Relaxed surfaces of BeSnGaInAs4 (I-4)

Miller indices refer to the conventional cell with roughly a = 5.7 Å, c = 11.5 Å. A slab's termination, or an adsorbate's site, needn't be the most stable one. Unless it was free, the lattice is the bulk crystal's, which may come from another functional.

A (110) slab (12 As, 3 Be, 3 Ga, 3 In and 3 Sn atoms), relaxed in r2SCAN with the first 8 atoms held:
24
Lattice="7.0536 0 0 -2.3694 6.6437 0 0 0 24.8135" pbc="T T F"
As 3.407 2.444 11.235
Ga 3.527 0 11.443
In -1.185 3.322 11.443
As -1.185 5.935 11.651
As 2.508 5.946 13.371
Be 0 0 13.475
Sn 2.342 3.322 13.475
As -0.074 2.284 13.579
As -1.408 5.834 7.109
As 3.341 2.782 7.287
In 3.244 0.277 7.788
Ga 5.519 3.526 7.851
As 0.189 2.626 9.283
Be 2.405 3.283 9.328
Sn 7.042 0.006 9.406
As 2.281 5.576 9.512
As -1.247 5.737 15.269
Ga -1.154 3.296 15.579
In 1.205 6.625 15.591
As 3.533 2.607 15.701
Sn 6.736 0.204 17.126
Be 2.059 3.567 17.054
As 0.042 2.723 17.674
As 2.199 5.662 17.874

A (100) slab (16 As, 4 Be, 4 Ga, 4 In and 4 Sn atoms), relaxed in r2SCAN:
32
Lattice="5.7481 0 0 0 11.5296 0 0 0 26.2778" pbc="T T F"
As 2.292 1.91 7.17
As 3.818 3.851 7.426
In 0.152 2.741 8.646
Sn 3.08 0.002 8.916
Be 3.202 5.202 9.063
Ga 4.926 9.407 9.187
As 4.205 7.108 9.898
As 1.58 4.339 10.231
As 1.198 10.241 10.316
As 4.551 1.392 10.562
Ga 2.943 2.871 11.685
Sn 5.712 5.777 11.68
In 2.779 8.59 11.651
Be 0.051 0.008 11.789
As 1.439 1.373 12.94
As 4.51 10.132 13.034
As 4.112 4.367 13.244
As 1.435 7.138 13.338
Be 2.823 5.773 14.489
Sn 2.91 0.012 14.598
In 0.095 2.825 14.627
Ga 5.679 8.636 14.593
As 4.071 7.157 15.716
As 1.676 4.476 15.962
As 1.294 10.104 16.047
As 4.417 1.344 16.38
Ga 3.696 3.642 17.091
Be 5.42 10.966 17.214
Sn 5.542 5.767 17.362
In 2.722 8.506 17.631
As 4.804 9.616 18.852
As 0.582 7.675 19.108

A (102) slab (24 As, 6 Be, 6 Ga, 6 In and 6 Sn atoms), relaxed in r2SCAN with the first 16 atoms held:
48
Lattice="5.7481 0 0 0 16.2817 0 0 0 24.8287" pbc="T T F"
As 1.363 0.116 11.24
Ga 2.874 2.041 11.443
As 1.658 4.174 11.436
Be 2.874 6.112 11.443
In 2.874 10.182 11.443
Sn 2.874 14.252 11.443
As 1.216 12.211 11.541
As 1.511 7.945 11.553
As 4.237 6.227 13.276
In 0 0.012 13.478
Sn 0 4.082 13.478
Ga 0 8.153 13.478
As 4.532 10.286 13.471
Be 0 12.223 13.478
As 4.09 2.041 13.576
As 4.385 14.056 13.588
As 1.398 4.192 7.006
As 1.012 0 7.238
As 1.418 8.263 7.16
As 1.311 11.92 7.228
Sn 2.498 1.984 7.811
Ga 2.509 6.225 7.809
In 2.472 14.145 7.76
Be 2.492 10.136 7.852
As 4.235 10.306 9.206
In 0.039 4.089 9.341
Ga 0.067 12.203 9.31
Sn 0.026 8.197 9.37
As 4.537 14.339 9.372
Be 0.033 16.249 9.359
As 4.443 1.825 9.522
As 4.157 6.125 9.551
As 1.414 12.314 15.309
As 1.698 0.126 15.514
Be 2.89 2.07 15.55
As 1.532 3.89 15.613
In 2.96 6.124 15.628
As 1.239 8.117 15.594
Sn 2.901 10.144 15.554
Ga 2.902 14.248 15.565
Sn 5.38 0.149 17.076
Ga 5.371 4.202 17.083
Be 5.357 8.134 17.102
In 5.372 12.11 17.181
As 4.01 2.236 17.592
As 4.407 6.252 17.815
As 4.165 9.912 17.837
As 4.052 14.317 17.785

A (211) slab (20 As, 5 Be, 5 Ga, 5 In and 5 Sn atoms), relaxed in r2SCAN with the first 15 atoms held:
40
Lattice="7.0536 0 0 0.0273 10.7626 0 0 0 26.7824" pbc="T T F"
As 2.536 2.147 11.293
In 3.554 8.46 11.561
As 1.092 9.194 12.085
Sn 2.369 4.617 12.188
As 7.007 5.617 12.484
Ga 1.185 0.773 12.815
As 5.896 1.508 12.89
Be 0.027 7.693 13.443
As 4.905 8.299 13.802
In 5.896 3.849 14.07
As 3.434 4.584 14.594
Sn 4.711 0.006 14.697
As 2.295 1.006 14.993
Ga 3.554 6.925 15.324
As 1.212 7.66 15.399
As 2.093 4.159 7.273
As 1.115 10.643 7.71
Sn 4.08 2.666 7.791
Ga 3.383 0.076 8.243
As 0.049 6.729 8.488
Be 2.057 5.789 8.781
In 1.119 2.266 8.967
Sn 0.178 9.075 9.612
As 5.799 3.095 9.685
As 4.83 10.193 10.048
Ga 5.962 5.486 10.244
As 3.565 6.12 10.384
Be 4.736 1.531 10.986
Be 2.417 3.059 16.036
As 0.202 3.689 16.398
In 1.278 9.97 16.698
As 5.758 10.734 17.131
Sn 0.171 6.223 17.252
Ga 5.459 2.406 17.442
As 4.796 7.107 17.475
Be 4.315 9.185 17.986
As 3.264 2.852 18.193
In 3.221 5.394 18.629
As 2.376 9.346 19.007
As 1.408 7.096 19.476

A (121) slab (20 As, 5 Be, 5 Ga, 5 In and 5 Sn atoms), relaxed in r2SCAN with the first 15 atoms held:
40
Lattice="7.0536 0 0 -0.0273 10.7626 0 0 0 26.7183" pbc="T T F"
As 3.619 9.346 11.255
In 1.157 8.454 11.394
As 2.416 2.457 11.533
Sn 0 1.535 12.021
As 1.157 5.955 12.188
Ga 5.869 5.378 12.649
As 6.86 9.907 13.109
Be 4.684 9.222 13.276
As 5.989 3.194 13.764
In 3.527 2.302 13.903
As 4.758 7.068 14.042
Sn 2.342 6.146 14.53
As 3.499 10.566 14.697
Ga 1.157 9.989 15.158
As 2.176 3.755 15.618
As 3.169 8.566 7.355
As 2.376 0.117 7.906
Ga 1.484 7.022 8.194
As 1.628 4.642 8.433
Be 0.342 10.658 8.784
As 6.911 8.55 9.051
In 6.337 3.961 9.198
Sn 4.51 7.723 9.495
As 5.923 1.372 9.629
Ga 3.485 0.687 10.027
As 4.494 5.276 10.528
Be 2.286 4.606 10.667
Be 0.035 2.908 15.708
As 1.193 7.776 16.21
In 5.784 6.791 16.484
As 0.025 0.791 16.593
Sn 4.635 10.498 17.093
As 6.148 4.27 17.16
Be 2.824 7.199 17.55
As 2.479 4.948 17.923
Ga 4.202 3.305 18.051
As 4.598 8.185 18.343
In 1.239 1.749 18.766
As 3.83 1.214 19.091
Sn 0.383 4.389 19.53
